Relaxed structures from a DFT study of these cases:
- bulk tetragonal (P4mm) PbZr0.5Ti0.5O3; ordered alloy, stress-free
- bulk cubic perovskite SrRuO3; stress-free
- a shorted capacitor of tetragonal (P4mm) PbZr0.5Ti0.5O3 (001) between SrO-ended SrRuO3(001) electrodes; 17 cation planes thick, ending in (Zr,Ti)O2, ordered alloy, cubic perovskite SrRuO3 strained to fit the film, abrupt single-domain model

They can include metastable forms, forms that only their symmetry keeps from distorting, and reference structures, such as a clean host or a free molecule. Many lattices were held, and may come from another functional. Learned potentials proposed many of the starting structures, and made any amorphous part.

A periodic stack of film and electrode (72 O, 16 Pb, 6 Ru, 8 Sr, 9 Ti and 9 Zr atoms), relaxed in r2SCAN+rVV10 with its third lattice vector free:
120
Lattice="5.6398 0 0 0 5.6398 0 0 0 49.3133" pbc="T T T"
Pb 0 0 0.001
Pb 2.82 2.82 0.001
O 1.36 1.459 1.653
O 4.279 1.459 1.653
O 1.36 4.18 1.653
O 4.279 4.18 1.653
Zr 2.82 0 1.891
Ti 0 2.82 1.98
O 0 2.82 3.769
O 2.82 0 3.912
Pb 0 0 4.205
Pb 2.82 2.82 4.205
O 1.362 1.458 5.85
O 4.278 1.458 5.85
O 1.362 4.181 5.85
O 4.278 4.181 5.85
Zr 2.82 0 6.081
Ti 0 2.82 6.175
O 0 2.82 7.963
O 2.82 0 8.107
Pb 0 0 8.402
Pb 2.82 2.82 8.402
O 1.362 1.458 10.046
O 4.278 1.458 10.046
O 1.362 4.181 10.046
O 4.278 4.181 10.046
Zr 2.82 0 10.276
Ti 0 2.82 10.373
O 0 2.82 12.16
O 2.82 0 12.302
Pb 0 0 12.597
Pb 2.82 2.82 12.597
O 1.362 1.458 14.241
O 4.278 1.458 14.241
O 1.362 4.181 14.241
O 4.278 4.181 14.241
Zr 2.82 0 14.47
Ti 0 2.82 14.567
O 0 2.82 16.355
O 2.82 0 16.497
Pb 0 0 16.792
Pb 2.82 2.82 16.792
O 1.362 1.458 18.436
O 4.278 1.458 18.436
O 1.362 4.181 18.436
O 4.278 4.181 18.436
Zr 2.82 0 18.665
Ti 0 2.82 18.762
O 0 2.82 20.549
O 2.82 0 20.693
Pb 0 0 20.988
Pb 2.82 2.82 20.988
O 1.362 1.458 22.632
O 4.278 1.458 22.632
O 1.362 4.181 22.632
O 4.278 4.181 22.632
Zr 2.82 0 22.86
Ti 0 2.82 22.959
O 0 2.82 24.746
O 2.82 0 24.887
Pb 0 0 25.184
Pb 2.82 2.82 25.184
O 1.358 1.461 26.829
O 4.281 1.461 26.829
O 1.358 4.178 26.829
O 4.281 4.178 26.829
Zr 2.82 0 27.054
Ti 0 2.82 27.161
O 0 2.82 28.953
O 2.82 0 29.074
Pb 0 0 29.386
Pb 2.82 2.82 29.386
O 1.358 1.462 31.05
O 4.282 1.462 31.05
O 1.358 4.178 31.05
O 4.282 4.178 31.05
Zr 2.82 0 31.255
Ti 0 2.82 31.344
O 0 2.82 33.13
O 2.82 0 33.216
Sr 0 0 33.558
Sr 2.82 2.82 33.558
O 1.41 1.41 35.135
O 4.229 1.41 35.135
O 1.41 4.23 35.135
O 4.229 4.23 35.135
Ru 0 2.82 35.247
Ru 2.82 0 35.268
O 2.82 0 37.194
O 0 2.82 37.175
Sr 0 0 37.293
Sr 2.82 2.82 37.293
Ru 2.82 0 39.121
O 1.41 1.41 39.075
O 4.23 1.41 39.075
Ru 0 2.82 39.126
O 1.41 4.229 39.075
O 4.23 4.229 39.075
O 2.82 0 41.001
O 0 2.82 41.009
Sr 0 0 41.096
Sr 2.82 2.82 41.096
O 1.411 1.409 42.876
O 4.229 1.409 42.876
O 1.411 4.231 42.876
O 4.229 4.231 42.876
Ru 2.82 0 42.95
Ru 0 2.82 42.963
O 2.82 0 44.825
O 0 2.82 44.791
Sr 0 0 45.075
Sr 2.82 2.82 45.075
O 1.364 1.456 46.747
O 4.276 1.456 46.747
O 1.364 4.184 46.747
O 4.276 4.184 46.747
Zr 2.82 0 47.032
Ti 0 2.82 47.101
O 0 2.82 48.889
O 2.82 0 49.033
